Relaxed structures from a DFT study of gaseous InMe(tBu); name: (tert-butyl)(methyl)indium

They can include metastable forms and fragments. An ion may have rearranged or come apart. Learned potentials proposed many of the starting structures.

The neutral form of InMe(tBu) (5 C, 12 H and 1 In atoms, doublet), relaxed in ωB97X-D3(BJ):
18
pbc="F F F"
In 0.457 -0.389 1.77
C -1.494 0.075 2.654
H -2.295 -0.37 2.04
H -1.637 1.169 2.658
H -1.59 -0.292 3.686
C 0.022 1.325 -0.702
C 0.535 -0.096 -0.45
C 1.935 -0.276 -1.033
C -0.434 -1.12 -1.047
H 0.694 2.09 -0.275
H -0.984 1.485 -0.278
H -0.047 1.528 -1.79
H 2.653 0.443 -0.606
H 1.924 -0.12 -2.13
H 2.329 -1.289 -0.847
H -0.098 -2.157 -0.876
H -1.452 -1.021 -0.632
H -0.518 -0.984 -2.144

The cation of InMe(tBu) (5 C, 12 H and 1 In atoms, charge +1, singlet), relaxed in ωB97X-D3(BJ):
18
pbc="F F F"
In -0.466 -0.032 1.316
C -1.163 -0.082 3.286
H -0.398 -0.531 3.936
H -2.084 -0.683 3.335
H -1.377 0.942 3.627
C -0.01 1.428 -1.243
C 0.245 0.018 -0.692
C 1.745 -0.304 -0.662
C -0.535 -1.039 -1.487
H 0.531 2.206 -0.68
H -1.081 1.687 -1.263
H 0.353 1.471 -2.284
H 2.326 0.434 -0.086
H 2.132 -0.284 -1.696
H 1.955 -1.309 -0.259
H -0.377 -2.06 -1.103
H -1.617 -0.836 -1.513
H -0.178 -1.028 -2.532

The anion of InMe(tBu) (5 C, 12 H and 1 In atoms, charge -1, singlet), relaxed in ωB97X-D3(BJ):
18
pbc="F F F"
In 0.455 -0.41 2.029
C -1.722 0.276 2.19
H -2.356 -0.105 1.365
H -1.751 1.384 2.14
H -2.184 -0.023 3.149
C 0.022 1.233 -0.671
C 0.566 -0.137 -0.277
C 2.005 -0.277 -0.76
C -0.292 -1.23 -0.908
H 0.6 2.054 -0.205
H -1.029 1.359 -0.361
H 0.064 1.402 -1.775
H 2.661 0.495 -0.318
H 2.089 -0.183 -1.871
H 2.436 -1.255 -0.48
H 0.063 -2.242 -0.629
H -1.348 -1.155 -0.593
H -0.28 -1.186 -2.025

The neutral form of In(tBu) (4 C, 9 H and 1 In atoms, singlet), relaxed in ωB97X-D3(BJ):
14
pbc="F F F"
In 2.473 -0.666 -0.446
C -0.028 1.095 -0.96
C 0.334 -0.089 -0.06
C -0.563 -1.288 -0.379
C 0.186 0.303 1.412
H 0.077 0.848 -2.033
H -1.079 1.418 -0.809
H 0.607 1.977 -0.763
H -0.322 -2.166 0.248
H -1.634 -1.057 -0.204
H -0.474 -1.605 -1.434
H 0.45 -0.528 2.092
H 0.829 1.162 1.68
H -0.856 0.596 1.656

The cation of In(tBu) (4 C, 9 H and 1 In atoms, charge +1, doublet), relaxed in ωB97X-D3(BJ):
14
pbc="F F F"
In 0.307 0.964 -2.403
C 0.638 1.15 0.706
C 0.012 0.036 -0.092
C 0.798 -1.24 -0.23
C -1.489 -0.077 -0.06
H 0.104 2.107 0.59
H 0.587 0.894 1.782
H 1.705 1.293 0.472
H 1.863 -1.062 -0.45
H 0.375 -1.92 -0.987
H 0.767 -1.788 0.733
H -1.799 -0.482 0.923
H -1.991 0.899 -0.165
H -1.879 -0.774 -0.819

The anion of In(tBu) (4 C, 9 H and 1 In atoms, charge -1, doublet), relaxed in ωB97X-D3(BJ):
14
pbc="F F F"
In -0.051 1.762 2.014
C 1.141 -0.697 0.533
C -0.028 0.246 0.257
C -1.328 -0.552 0.204
C 0.191 0.958 -1.075
H 1.019 -1.23 1.494
H 1.249 -1.477 -0.258
H 2.103 -0.153 0.579
H -2.203 0.099 0.026
H -1.517 -1.089 1.15
H -1.318 -1.313 -0.615
H 0.242 0.239 -1.93
H 1.129 1.54 -1.078
H -0.627 1.667 -1.301
